Relaxed structures: F-43m SiC(110) on Ama2 Sr2SnS4(100)

6 cells of SiC(110) on 2 of Sr2SnS4(100), with [1-1-1] along [001]; the film is strained by −3.1% and −3.5% in the plane and +1.2% along its normal. The learned potential PET-MAD placed the film on the substrate, for up to three pairs of terminations. DFT then relaxed up to 6 Å on each side of the interface, with the rest of the substrate held and the rest of the film rigid, and the same atoms of each slab alone.

The interface (72 C, 32 S, 72 Si, 8 Sn and 16 Sr atoms), relaxed in r2SCAN+rVV10:
200
Lattice="4.1895 5.9473 0 -8.4424 5.9473 0 0 0 51.84" pbc="T T F"
Sr -4.183 11.736 6.818
S 1.395 6.453 6.994
S -5.47 6.173 7.108
S -2.026 7.355 8.651
Sn -4.41 7.521 8.791
S 0.215 1.629 8.935
Sn -2.212 1.814 8.912
S -2.569 4.146 8.885
S -4.806 9.914 8.921
Sr 0.517 4.479 9.063
Sr -5.493 4.103 9.318
S -5.092 6.593 10.925
S 1.192 6.664 10.918
Sr 0.012 0.019 11.39
Sr -2.135 6.019 11.354
S -0.506 3.337 11.951
S -2.632 9.284 11.951
Sr -2.451 2.074 13.901
Sn -5.993 4.462 13.901
Sn 0.323 4.461 13.901
S -3.642 4.895 13.901
S 2.674 4.895 13.901
S -7.079 6.631 13.901
S -0.763 6.631 13.901
Sr -4.577 8.021 13.901
S -0.506 3.337 15.851
S -2.632 9.284 15.851
Sr -2.129 5.944 16.399
Sr 4.187 5.943 16.399
S -5.13 6.594 16.948
S 1.186 6.594 16.948
S 0.185 1.514 18.898
Sn -2.224 1.807 18.898
S -2.607 4.166 18.898
Sr -5.664 4.338 18.898
Sr 0.652 4.338 18.898
S -1.941 7.461 18.898
Sn -4.35 7.754 18.898
S -4.733 10.113 18.898
S 1.231 6.545 20.786
S -5.165 6.592 20.849
Sr -2.181 5.812 21.327
Sr -0.063 0.428 21.683
S 0.063 3.429 22.101
S -2.886 9.647 22.085
Sr -5.539 8.775 22.839
S -3.455 4.23 23.466
S -0.826 7.002 23.49
Sn 0.349 5.024 23.917
Sn -5.784 4.382 23.989
S 2.683 5.454 24.264
S -6.252 6.639 24.623
Sr -2.719 2.09 25.455
Sr -3.158 6.34 25.466
S -1.577 8.716 25.89
S -0.628 4.179 25.957
C -5.082 5.052 27.849
C 0.544 6.86 27.783
C -0.904 1.884 27.85
C 1.903 2.963 27.86
Si -0.57 5.447 27.85
C -2.291 5.957 27.888
Si -2.001 9.582 27.859
C -3.743 9.976 27.859
Si 0.824 1.602 28.09
Si -4.831 8.64 28.141
Si -3.424 4.66 28.207
Si 2.218 6.479 28.166
Si 0.148 7.859 29.344
Si -1.228 2.908 29.391
C -2.987 3.41 29.443
Si 1.55 3.898 29.416
C -0.201 4.419 29.389
Si -5.436 5.949 29.414
Si -2.634 6.944 29.403
C -1.59 8.443 29.35
Si -4.056 10.857 29.428
C 2.62 5.375 29.518
C -7.205 6.414 29.459
C -4.395 7.449 29.465
Si 0.879 1.451 31.029
C -0.886 1.964 30.996
C 1.914 2.958 31.014
Si -3.341 4.428 31.02
C -5.098 4.955 30.991
Si -0.544 5.405 30.971
C -2.301 5.945 30.984
Si 2.255 6.404 31.038
C 0.493 6.921 30.967
Si -4.757 8.408 31.035
Si -1.94 9.383 30.97
C -3.704 9.904 31.012
C -0.193 4.448 32.546
Si 0.151 7.883 32.54
C -1.604 8.412 32.541
Si -1.228 2.935 32.553
C -2.991 3.447 32.558
Si 1.568 3.926 32.56
C 2.617 5.431 32.572
Si -5.448 5.905 32.556
C -7.211 6.423 32.568
Si -2.641 6.9 32.55
C -4.406 7.414 32.566
Si -4.058 10.863 32.561
Si 0.881 1.448 34.114
C -0.881 1.967 34.114
C 1.923 2.958 34.114
Si -3.341 4.422 34.114
C -5.102 4.941 34.114
Si -0.537 5.413 34.114
C -2.299 5.932 34.114
Si 2.267 6.404 34.114
C 0.505 6.923 34.114
Si -4.758 8.386 34.114
Si -1.955 9.378 34.114
C -3.716 9.897 34.114
Si -1.23 2.935 35.671
C -2.992 3.454 35.67
Si 1.574 3.926 35.671
C -0.188 4.445 35.67
C 2.616 5.436 35.67
Si -5.451 5.908 35.671
C -7.213 6.427 35.67
Si -2.647 6.9 35.671
C -4.409 7.419 35.67
Si 0.156 7.891 35.671
C -1.606 8.41 35.67
Si -4.065 10.864 35.671
Si 0.881 1.448 37.227
C -0.881 1.967 37.227
C 1.923 2.958 37.227
Si -3.341 4.422 37.227
C -5.102 4.941 37.227
Si -0.537 5.413 37.227
C -2.299 5.932 37.227
Si 2.267 6.404 37.227
C 0.505 6.923 37.227
Si -4.758 8.386 37.227
Si -1.955 9.378 37.227
C -3.716 9.897 37.227
Si -1.23 2.935 38.783
C -2.992 3.454 38.783
Si 1.574 3.926 38.783
C -0.188 4.445 38.783
C 2.616 5.436 38.783
Si -5.451 5.908 38.783
C -7.213 6.427 38.783
Si -2.647 6.9 38.783
C -4.409 7.419 38.783
Si 0.156 7.891 38.783
C -1.606 8.41 38.783
Si -4.065 10.864 38.783
Si 0.882 1.446 40.34
C -0.881 1.964 40.332
C 1.923 2.955 40.332
Si -3.34 4.419 40.34
C -5.102 4.938 40.332
Si -0.536 5.411 40.34
C -2.298 5.929 40.332
Si 2.268 6.402 40.34
C 0.505 6.92 40.332
Si -4.757 8.384 40.34
Si -1.954 9.375 40.34
C -3.716 9.894 40.332
Si -1.231 2.938 41.871
C -2.994 3.458 41.899
Si 1.573 3.929 41.871
C -0.19 4.449 41.899
C 2.614 5.44 41.899
Si -5.452 5.911 41.871
C -7.215 6.431 41.899
Si -2.648 6.902 41.871
C -4.411 7.423 41.899
Si 0.155 7.893 41.871
C -1.608 8.414 41.899
Si -4.066 10.867 41.871
C -0.874 1.949 43.444
C 1.929 2.94 43.444
C -5.096 4.923 43.444
C -2.292 5.914 43.444
C 0.512 6.905 43.444
C -3.71 9.879 43.444
Si 0.883 1.445 43.493
Si -3.338 4.418 43.493
Si -0.534 5.41 43.493
Si 2.269 6.401 43.493
Si -4.755 8.383 43.493
Si -1.952 9.374 43.493
Si -1.304 3.139 44.773
Si 1.5 4.13 44.773
Si -5.525 6.112 44.773
Si -2.721 7.103 44.773
Si 0.082 8.095 44.773
Si -4.139 11.068 44.773
C -2.99 3.453 45.035
C -0.187 4.444 45.035
C 2.617 5.435 45.035
C -7.212 6.426 45.035
C -4.408 7.418 45.035
C -1.604 8.409 45.035

The strained slab of F-43m SiC(110) alone (72 C and 72 Si atoms), relaxed in r2SCAN+rVV10:
144
Lattice="4.1895 5.9473 0 -8.4424 5.9473 0 0 0 30.24" pbc="T T F"
C -0.89 1.989 6.506
C 1.914 2.98 6.507
C -5.11 4.963 6.506
C -2.307 5.954 6.506
C 0.496 6.946 6.506
C -3.725 9.919 6.507
Si 0.808 1.65 6.77
Si -3.413 4.623 6.77
Si -0.609 5.614 6.77
Si 2.194 6.606 6.77
Si -4.831 8.588 6.77
Si -2.027 9.579 6.77
Si -1.233 2.94 8.058
C -2.99 3.446 8.106
Si 1.571 3.931 8.058
C -0.186 4.437 8.106
C 2.617 5.428 8.106
Si -5.453 5.913 8.058
C -7.211 6.419 8.106
Si -2.65 6.904 8.057
C -4.407 7.411 8.106
Si 0.154 7.896 8.058
C -1.604 8.402 8.106
Si -4.068 10.869 8.058
Si 0.874 1.46 9.685
C -0.89 1.98 9.66
C 1.914 2.971 9.66
Si -3.347 4.434 9.685
C -5.109 4.955 9.66
Si -0.544 5.425 9.685
C -2.307 5.946 9.66
Si 2.26 6.416 9.685
C 0.496 6.936 9.66
Si -4.765 8.399 9.685
Si -1.96 9.391 9.685
C -3.723 9.91 9.66
Si -1.233 2.937 11.223
C -2.996 3.456 11.229
Si 1.57 3.928 11.223
C -0.193 4.447 11.23
C 2.611 5.438 11.23
Si -5.454 5.911 11.224
C -7.217 6.43 11.229
Si -2.65 6.902 11.224
C -4.413 7.421 11.229
Si 0.153 7.893 11.224
C -1.61 8.413 11.229
Si -4.068 10.867 11.224
Si 0.876 1.453 12.786
C -0.886 1.972 12.786
C 1.918 2.963 12.786
Si -3.345 4.427 12.786
C -5.107 4.946 12.786
Si -0.542 5.418 12.786
C -2.304 5.937 12.786
Si 2.262 6.409 12.786
C 0.5 6.928 12.786
Si -4.763 8.392 12.786
Si -1.96 9.383 12.786
C -3.721 9.902 12.786
Si -1.235 2.94 14.342
C -2.997 3.459 14.342
Si 1.569 3.931 14.342
C -0.193 4.45 14.342
C 2.611 5.441 14.342
Si -5.456 5.913 14.342
C -7.218 6.433 14.342
Si -2.653 6.905 14.342
C -4.414 7.424 14.342
Si 0.151 7.896 14.342
C -1.611 8.415 14.342
Si -4.07 10.87 14.342
Si 0.876 1.453 15.898
C -0.886 1.972 15.898
C 1.918 2.963 15.898
Si -3.345 4.427 15.898
C -5.107 4.946 15.898
Si -0.542 5.418 15.898
C -2.304 5.937 15.898
Si 2.262 6.409 15.898
C 0.5 6.928 15.898
Si -4.763 8.392 15.898
Si -1.96 9.383 15.898
C -3.721 9.902 15.898
Si -1.235 2.94 17.455
C -2.997 3.459 17.455
Si 1.569 3.931 17.455
C -0.193 4.45 17.455
C 2.611 5.441 17.455
Si -5.456 5.913 17.455
C -7.218 6.433 17.455
Si -2.653 6.905 17.455
C -4.414 7.424 17.455
Si 0.151 7.896 17.455
C -1.611 8.415 17.455
Si -4.07 10.87 17.455
Si 0.877 1.451 19.011
C -0.886 1.969 19.003
C 1.918 2.96 19.003
Si -3.344 4.425 19.011
C -5.107 4.943 19.003
Si -0.541 5.416 19.011
C -2.303 5.934 19.003
Si 2.263 6.407 19.011
C 0.5 6.925 19.003
Si -4.762 8.389 19.011
Si -1.958 9.38 19.011
C -3.721 9.899 19.003
Si -1.236 2.943 20.543
Si 1.568 3.934 20.543
Si -5.457 5.916 20.543
Si -2.653 6.907 20.543
Si 0.15 7.899 20.543
Si -4.071 10.872 20.543
C -2.999 3.463 20.571
C -0.195 4.454 20.571
C 2.609 5.445 20.571
C -7.22 6.436 20.571
C -4.416 7.428 20.571
C -1.613 8.419 20.571
C -0.879 1.954 22.116
C 1.924 2.945 22.116
C -5.101 4.928 22.116
C -2.297 5.919 22.116
C 0.507 6.91 22.116
C -3.715 9.884 22.116
Si 0.878 1.45 22.165
Si -3.343 4.423 22.165
Si -0.539 5.415 22.165
Si 2.264 6.406 22.165
Si -4.761 8.388 22.165
Si -1.957 9.38 22.165
Si -1.308 3.144 23.444
Si 1.495 4.135 23.444
Si -5.53 6.117 23.444
Si -2.726 7.108 23.444
Si 0.078 8.1 23.444
Si -4.144 11.073 23.444
C -2.995 3.458 23.706
C -0.192 4.449 23.706
C 2.612 5.44 23.706
C -7.217 6.431 23.706
C -4.413 7.423 23.706
C -1.609 8.414 23.706
